Relaxed structures: P63/mmc Ti2AlN(0001) on P63/mmc Mg(0001)

13 cells of Ti2AlN(0001) on 12 of Mg(0001), with [7-5-20] along [1-100]; the film is strained by +1.5% and +1.5% in the plane and −0.7% along its normal. The learned potential PET-MAD placed the film on the substrate, for up to three pairs of terminations. DFT then relaxed up to 6 Å on each side of the interface, with the rest of the substrate held and the rest of the film rigid, and the same atoms of each slab alone.

The interface (26 Al, 60 Mg, 26 N and 52 Ti atoms), relaxed in r2SCAN+rVV10:
164
Lattice="0 10.8834 0 -9.4253 -5.4417 0 0 0 38.4" pbc="T T F"
Mg -7.854 -4.534 7.16
Mg -6.283 -1.814 7.16
Mg -3.142 -1.814 7.16
Mg -7.854 0.907 7.16
Mg -4.713 0.907 7.16
Mg -1.571 0.907 7.16
Mg -6.283 3.628 7.16
Mg -3.142 3.628 7.16
Mg 0 3.628 7.16
Mg -4.713 6.349 7.16
Mg -1.571 6.349 7.16
Mg 0 9.07 7.16
Mg -9.424 -3.629 9.776
Mg -7.853 -0.908 9.776
Mg -4.711 -0.908 9.776
Mg -9.424 1.813 9.776
Mg -6.282 1.813 9.776
Mg -3.14 1.813 9.776
Mg -7.853 4.534 9.776
Mg -4.711 4.534 9.776
Mg -1.57 4.534 9.776
Mg -6.282 7.255 9.776
Mg -3.14 7.255 9.776
Mg -1.57 9.975 9.776
Mg -7.854 -4.535 12.373
Mg -6.284 -1.814 12.373
Mg -3.142 -1.814 12.373
Mg -7.854 0.907 12.373
Mg -4.713 0.907 12.373
Mg -1.571 0.907 12.373
Mg -6.284 3.628 12.373
Mg -3.142 3.628 12.373
Mg 0 3.628 12.373
Mg -4.713 6.349 12.373
Mg -1.571 6.349 12.373
Mg 0 9.069 12.373
Mg -7.856 -0.961 14.941
Mg -4.724 -0.91 14.916
Mg -1.617 -0.84 14.9
Mg -6.321 1.748 14.898
Mg -3.196 1.822 14.944
Mg -7.852 4.534 14.901
Mg -6.221 7.252 14.899
Mg -3.126 7.291 14.942
Mg -9.413 -3.643 14.957
Mg -4.732 4.52 14.955
Mg -1.584 4.534 14.992
Mg -0.017 7.286 14.956
Mg -6.161 -1.916 17.535
Mg -3.141 -1.657 17.538
Mg -8.051 0.775 17.528
Mg -4.857 0.803 17.535
Mg -1.593 1.109 17.532
Mg -6.456 3.32 17.454
Mg -4.516 6.245 17.532
Mg -7.489 6.297 17.468
Mg -0.129 9.414 17.454
Mg -9.359 -1.848 17.564
Mg -3.203 3.538 17.564
Mg -1.611 6.45 17.564
Ti -4.769 -0.931 20.047
Ti -8.469 -4.714 20.083
Ti -7.687 -1.761 20.06
Ti -1.884 -0.163 20.064
Ti -6.885 1.189 20.074
Ti -4.027 2.019 20.062
Ti -1.183 2.823 20.088
Ti -9.089 3.193 20.09
Ti -6.205 4.158 20.096
Ti -3.309 4.967 20.089
Ti -0.386 5.734 20.09
Ti -5.548 7.06 20.066
Ti -2.6 7.829 20.063
N -7.223 -3.44 21.175
N -9.367 -1.365 21.204
N -6.456 -0.508 21.169
N -3.562 0.322 21.169
N -0.699 1.147 21.191
N -8.61 1.555 21.196
N -5.714 2.447 21.181
N -2.841 3.266 21.207
N -7.921 4.507 21.172
N -5.009 5.381 21.191
N -2.099 6.179 21.205
N -4.295 8.277 21.171
N -1.38 9.078 21.177
Ti -8.888 -3.03 22.342
Ti -5.987 -2.183 22.335
Ti -3.081 -1.363 22.335
Ti -8.141 -0.099 22.344
Ti -5.245 0.745 22.337
Ti -2.362 1.566 22.341
Ti -7.418 2.838 22.344
Ti -4.526 3.682 22.344
Ti -6.717 5.773 22.342
Ti -3.811 6.61 22.343
Ti -0.9 7.429 22.346
Ti -0.185 10.352 22.341
Ti -1.627 4.507 22.352
Al -8.396 -4.704 24.567
Al -7.671 -1.774 24.567
Al -4.771 -0.937 24.567
Al -1.871 -0.1 24.567
Al -6.946 1.156 24.567
Al -4.046 1.993 24.567
Al -1.146 2.83 24.567
Al -9.121 3.249 24.567
Al -6.221 4.086 24.567
Al -3.321 4.923 24.567
Al -0.421 5.76 24.567
Al -5.496 7.016 24.567
Al -2.596 7.853 24.567
Ti -8.88 -3.028 26.761
Ti -5.98 -2.191 26.761
Ti -3.08 -1.354 26.761
Ti -8.155 -0.098 26.761
Ti -5.255 0.739 26.761
Ti -2.355 1.576 26.761
Ti -7.43 2.832 26.761
Ti -4.53 3.669 26.761
Ti -1.63 4.507 26.761
Ti -6.705 5.762 26.761
Ti -3.805 6.6 26.761
Ti -0.905 7.437 26.761
Ti -0.18 10.367 26.761
N -7.19 -3.447 27.901
N -9.365 -1.354 27.901
N -6.465 -0.517 27.901
N -3.565 0.321 27.901
N -0.665 1.158 27.901
N -8.64 1.576 27.901
N -5.74 2.414 27.901
N -2.84 3.251 27.901
N -7.915 4.507 27.901
N -5.015 5.344 27.901
N -2.115 6.181 27.901
N -4.29 8.274 27.901
N -1.39 9.111 27.901
Ti -8.397 -4.704 29.061
Ti -7.672 -1.774 29.061
Ti -4.772 -0.937 29.061
Ti -1.872 -0.1 29.061
Ti -6.947 1.156 29.061
Ti -4.047 1.994 29.061
Ti -1.147 2.831 29.061
Ti -9.122 3.249 29.061
Ti -6.222 4.086 29.061
Ti -3.322 4.924 29.061
Ti -0.422 5.761 29.061
Ti -5.497 7.017 29.061
Ti -2.597 7.854 29.061
Al -8.884 -3.031 31.279
Al -5.984 -2.194 31.279
Al -3.083 -1.357 31.279
Al -8.159 -0.101 31.279
Al -5.258 0.736 31.279
Al -2.358 1.573 31.279
Al -7.434 2.829 31.279
Al -4.534 3.666 31.279
Al -1.633 4.503 31.279
Al -6.709 5.759 31.279
Al -3.808 6.596 31.279
Al -0.908 7.433 31.279
Al -0.183 10.364 31.279

The strained slab of P63/mmc Ti2AlN(0001) alone (26 Al, 26 N and 52 Ti atoms), relaxed in r2SCAN+rVV10:
104
Lattice="0 10.8834 0 -9.4253 -5.4417 0 0 0 25.6" pbc="T T F"
Ti -8.409 -4.707 7.19
Ti -7.684 -1.777 7.19
Ti -4.784 -0.94 7.19
Ti -1.884 -0.102 7.19
Ti -6.959 1.153 7.19
Ti -4.059 1.991 7.19
Ti -1.159 2.828 7.19
Ti -9.134 3.246 7.19
Ti -6.234 4.083 7.19
Ti -3.334 4.921 7.19
Ti -0.433 5.758 7.19
Ti -5.509 7.014 7.19
Ti -2.609 7.851 7.19
N -7.201 -3.452 8.3
N -9.376 -1.359 8.3
N -6.476 -0.522 8.3
N -3.576 0.315 8.3
N -0.676 1.153 8.3
N -8.651 1.571 8.3
N -5.751 2.408 8.3
N -2.851 3.245 8.3
N -7.926 4.501 8.3
N -5.026 5.338 8.3
N -2.126 6.176 8.3
N -4.301 8.269 8.3
N -1.401 9.106 8.3
Ti -8.892 -3.034 9.45
Ti -5.992 -2.197 9.45
Ti -3.092 -1.36 9.45
Ti -8.167 -0.104 9.45
Ti -5.267 0.733 9.45
Ti -2.367 1.57 9.45
Ti -7.442 2.826 9.45
Ti -4.542 3.663 9.45
Ti -1.642 4.501 9.45
Ti -6.717 5.756 9.45
Ti -3.817 6.594 9.45
Ti -0.917 7.431 9.45
Ti -0.192 10.361 9.45
Al -8.407 -4.71 11.68
Al -7.682 -1.78 11.68
Al -4.782 -0.943 11.68
Al -1.882 -0.106 11.68
Al -6.957 1.15 11.68
Al -4.057 1.987 11.68
Al -1.157 2.825 11.68
Al -9.132 3.243 11.68
Al -6.232 4.08 11.68
Al -3.332 4.917 11.68
Al -0.432 5.755 11.68
Al -5.507 7.01 11.68
Al -2.607 7.848 11.68
Ti -8.891 -3.034 13.874
Ti -5.991 -2.197 13.874
Ti -3.091 -1.36 13.874
Ti -8.166 -0.104 13.874
Ti -5.266 0.733 13.874
Ti -2.366 1.571 13.874
Ti -7.441 2.826 13.874
Ti -4.541 3.663 13.874
Ti -1.641 4.501 13.874
Ti -6.716 5.757 13.874
Ti -3.816 6.594 13.874
Ti -0.916 7.431 13.874
Ti -0.191 10.361 13.874
N -7.201 -3.453 15.014
N -9.376 -1.36 15.014
N -6.476 -0.522 15.014
N -3.576 0.315 15.014
N -0.676 1.152 15.014
N -8.651 1.571 15.014
N -5.751 2.408 15.014
N -2.851 3.245 15.014
N -7.926 4.501 15.014
N -5.026 5.338 15.014
N -2.126 6.175 15.014
N -4.301 8.268 15.014
N -1.401 9.105 15.014
Ti -8.408 -4.71 16.174
Ti -7.683 -1.78 16.174
Ti -4.783 -0.942 16.174
Ti -1.883 -0.105 16.174
Ti -6.958 1.15 16.174
Ti -4.058 1.988 16.174
Ti -1.158 2.825 16.174
Ti -9.133 3.243 16.174
Ti -6.233 4.081 16.174
Ti -3.333 4.918 16.174
Ti -0.433 5.755 16.174
Ti -5.508 7.011 16.174
Ti -2.608 7.848 16.174
Al -8.895 -3.037 18.392
Al -5.995 -2.2 18.392
Al -3.095 -1.363 18.392
Al -8.17 -0.107 18.392
Al -5.269 0.73 18.392
Al -2.369 1.567 18.392
Al -7.445 2.823 18.392
Al -4.545 3.66 18.392
Al -1.644 4.497 18.392
Al -6.72 5.753 18.392
Al -3.819 6.59 18.392
Al -0.919 7.428 18.392
Al -0.194 10.358 18.392

The interface (26 Al, 60 Mg, 26 N and 52 Ti atoms), relaxed in r2SCAN+rVV10:
164
Lattice="0 10.8834 0 -9.4253 -5.4417 0 0 0 38.4" pbc="T T F"
Mg -7.854 -4.534 7.227
Mg -6.283 -1.814 7.227
Mg -3.142 -1.814 7.227
Mg -7.854 0.907 7.227
Mg -4.713 0.907 7.227
Mg -1.571 0.907 7.227
Mg -6.283 3.628 7.227
Mg -3.142 3.628 7.227
Mg 0 3.628 7.227
Mg -4.713 6.349 7.227
Mg -1.571 6.349 7.227
Mg 0 9.07 7.227
Mg -9.424 -3.629 9.844
Mg -7.853 -0.908 9.844
Mg -4.711 -0.908 9.844
Mg -9.424 1.813 9.844
Mg -6.282 1.813 9.844
Mg -3.14 1.813 9.844
Mg -7.853 4.534 9.844
Mg -4.711 4.534 9.844
Mg -1.57 4.534 9.844
Mg -6.282 7.255 9.844
Mg -3.14 7.255 9.844
Mg -1.57 9.975 9.844
Mg -7.854 -4.535 12.441
Mg -6.284 -1.814 12.441
Mg -3.142 -1.814 12.441
Mg -7.854 0.907 12.441
Mg -4.713 0.907 12.441
Mg -1.571 0.907 12.441
Mg -6.284 3.628 12.441
Mg -3.142 3.628 12.441
Mg 0 3.628 12.441
Mg -4.713 6.349 12.441
Mg -1.571 6.349 12.441
Mg 0 9.069 12.441
Mg -7.864 -0.899 15.033
Mg -4.718 -0.936 15.02
Mg -9.405 1.841 15.014
Mg -6.29 1.844 15.01
Mg -3.18 1.771 14.968
Mg -0.045 1.815 15.02
Mg -4.706 4.542 14.965
Mg -1.58 4.523 15.006
Mg -7.873 4.579 14.99
Mg -3.1 7.244 14.977
Mg -6.275 7.253 15.024
Mg -1.583 9.968 14.998
Mg -3.247 3.446 17.462
Mg -6.33 3.886 17.524
Mg -4.459 6.316 17.522
Mg -7.828 -4.382 17.62
Mg -6.25 -1.806 17.608
Mg -1.747 0.82 17.616
Mg -4.913 0.872 17.602
Mg -7.877 0.986 17.604
Mg -0.04 3.532 17.593
Mg -9.395 3.742 17.624
Mg -1.403 6.217 17.611
Mg -3.066 8.964 17.623
Al -7.484 -2.673 20.038
Al -4.601 -1.841 20.042
Al -6.66 0.183 20.034
Al -0.838 1.999 20.037
Al -8.883 2.261 20.041
Al -0.162 4.913 20.044
Al -8.13 5.098 20.049
Al -2.532 7.005 20.047
Al -1.619 9.884 20.031
Al -3.652 1.177 20.052
Al -5.893 3.018 20.083
Al -3.058 4.135 20.098
Al -5.419 6.051 20.081
Ti -8.626 -3.965 22.235
Ti -5.004 -0.164 22.243
Ti -2.091 0.663 22.239
Ti -9.367 3.986 22.237
Ti -0.689 6.515 22.24
Ti -2.849 8.624 22.239
Ti -5.746 -3.111 22.252
Ti -7.915 -1.018 22.253
Ti -7.193 1.899 22.252
Ti -4.272 2.756 22.27
Ti -1.383 3.593 22.255
Ti -6.465 4.815 22.264
Ti -3.582 5.689 22.266
N -9.116 -2.277 23.403
N -6.218 -1.427 23.403
N -3.316 -0.586 23.403
N -0.413 0.234 23.403
N -8.407 0.656 23.405
N -5.493 1.498 23.411
N -2.584 2.335 23.414
N -7.677 3.576 23.413
N -4.772 4.425 23.423
N -1.879 5.267 23.412
N -6.945 6.511 23.408
N -4.053 7.368 23.412
N -1.156 8.194 23.404
Ti -7.43 -2.687 24.563
Ti -4.531 -1.842 24.562
Ti -6.706 0.244 24.564
Ti -3.801 1.082 24.564
Ti -0.898 1.916 24.561
Ti -8.886 2.332 24.561
Ti -5.983 3.17 24.57
Ti -3.077 4.013 24.571
Ti -0.182 4.848 24.564
Ti -8.156 5.263 24.562
Ti -5.258 6.108 24.57
Ti -2.359 6.946 24.563
Ti -1.629 9.872 24.557
Al -8.637 -3.948 26.775
Al -5.737 -3.11 26.775
Al -7.912 -1.017 26.775
Al -5.012 -0.18 26.775
Al -2.112 0.657 26.775
Al -7.187 1.913 26.775
Al -4.287 2.75 26.775
Al -1.387 3.587 26.775
Al -9.362 4.006 26.775
Al -6.462 4.843 26.775
Al -3.562 5.68 26.775
Al -0.662 6.517 26.775
Al -2.837 8.61 26.775
Ti -7.427 -2.692 28.995
Ti -4.527 -1.855 28.995
Ti -6.702 0.238 28.995
Ti -3.802 1.075 28.995
Ti -0.902 1.912 28.995
Ti -8.877 2.331 28.995
Ti -5.977 3.168 28.995
Ti -3.077 4.005 28.995
Ti -0.176 4.842 28.995
Ti -8.152 5.261 28.995
Ti -5.252 6.098 28.995
Ti -2.352 6.935 28.995
Ti -1.627 9.865 28.995
N -9.12 -2.273 30.119
N -6.22 -1.436 30.119
N -3.32 -0.599 30.119
N -0.42 0.239 30.119
N -8.395 0.657 30.119
N -5.495 1.495 30.119
N -2.595 2.332 30.119
N -7.67 3.587 30.119
N -4.77 4.425 30.119
N -1.87 5.262 30.119
N -6.945 6.518 30.119
N -4.045 7.355 30.119
N -1.145 8.192 30.119
Ti -8.634 -3.95 31.25
Ti -5.734 -3.113 31.25
Ti -7.909 -1.02 31.25
Ti -5.009 -0.183 31.25
Ti -2.109 0.654 31.25
Ti -7.184 1.91 31.25
Ti -4.284 2.747 31.25
Ti -1.384 3.584 31.25
Ti -9.359 4.003 31.25
Ti -6.459 4.84 31.25
Ti -3.559 5.677 31.25
Ti -0.659 6.514 31.25
Ti -2.834 8.607 31.25

The strained slab of P63/mmc Ti2AlN(0001) alone (26 Al, 26 N and 52 Ti atoms), relaxed in r2SCAN+rVV10:
104
Lattice="0 10.8834 0 -9.4253 -5.4417 0 0 0 25.6" pbc="T T F"
Al -7.437 -2.689 7.196
Al -4.538 -1.852 7.196
Al -6.712 0.241 7.196
Al -3.812 1.078 7.196
Al -0.912 1.915 7.196
Al -8.887 2.334 7.196
Al -5.987 3.171 7.196
Al -3.087 4.008 7.196
Al -0.187 4.845 7.196
Al -8.162 5.264 7.196
Al -5.262 6.101 7.196
Al -2.362 6.938 7.196
Al -1.637 9.869 7.196
Ti -8.64 -3.942 9.394
Ti -5.74 -3.104 9.394
Ti -7.915 -1.011 9.394
Ti -5.015 -0.174 9.394
Ti -2.115 0.663 9.394
Ti -7.19 1.919 9.394
Ti -4.29 2.756 9.394
Ti -1.39 3.593 9.394
Ti -9.366 4.012 9.394
Ti -6.465 4.849 9.394
Ti -3.565 5.686 9.394
Ti -0.665 6.523 9.394
Ti -2.84 8.616 9.394
N -9.129 -2.267 10.564
N -6.229 -1.43 10.564
N -3.329 -0.593 10.564
N -0.428 0.245 10.564
N -8.404 0.663 10.564
N -5.504 1.5 10.564
N -2.603 2.337 10.564
N -7.679 3.593 10.564
N -4.779 4.43 10.564
N -1.879 5.268 10.564
N -6.954 6.523 10.564
N -4.053 7.361 10.564
N -1.153 8.198 10.564
Ti -7.439 -2.685 11.713
Ti -4.539 -1.848 11.713
Ti -6.714 0.245 11.713
Ti -3.814 1.082 11.713
Ti -0.914 1.919 11.713
Ti -8.889 2.338 11.713
Ti -5.989 3.175 11.713
Ti -3.089 4.012 11.713
Ti -0.189 4.85 11.713
Ti -8.164 5.268 11.713
Ti -5.264 6.105 11.713
Ti -2.364 6.943 11.713
Ti -1.639 9.873 11.713
Al -8.644 -3.941 13.919
Al -5.744 -3.104 13.919
Al -7.919 -1.011 13.919
Al -5.019 -0.174 13.919
Al -2.119 0.663 13.919
Al -7.194 1.919 13.919
Al -4.294 2.756 13.919
Al -1.394 3.594 13.919
Al -9.369 4.012 13.919
Al -6.469 4.849 13.919
Al -3.569 5.687 13.919
Al -0.669 6.524 13.919
Al -2.844 8.617 13.919
Ti -7.433 -2.686 16.139
Ti -4.533 -1.849 16.139
Ti -6.708 0.244 16.139
Ti -3.808 1.081 16.139
Ti -0.908 1.919 16.139
Ti -8.883 2.337 16.139
Ti -5.983 3.174 16.139
Ti -3.083 4.011 16.139
Ti -0.183 4.849 16.139
Ti -8.158 5.267 16.139
Ti -5.258 6.104 16.139
Ti -2.358 6.942 16.139
Ti -1.633 9.872 16.139
N -9.127 -2.266 17.264
N -6.226 -1.429 17.264
N -3.326 -0.592 17.264
N -0.426 0.245 17.264
N -8.402 0.664 17.264
N -5.502 1.501 17.264
N -2.601 2.338 17.264
N -7.677 3.594 17.264
N -4.777 4.431 17.264
N -1.876 5.268 17.264
N -6.952 6.524 17.264
N -4.051 7.361 17.264
N -1.151 8.198 17.264
Ti -8.64 -3.944 18.395
Ti -5.74 -3.107 18.395
Ti -7.915 -1.014 18.395
Ti -5.015 -0.177 18.395
Ti -2.115 0.661 18.395
Ti -7.19 1.916 18.395
Ti -4.29 2.753 18.395
Ti -1.39 3.591 18.395
Ti -9.365 4.009 18.395
Ti -6.465 4.847 18.395
Ti -3.565 5.684 18.395
Ti -0.665 6.521 18.395
Ti -2.84 8.614 18.395
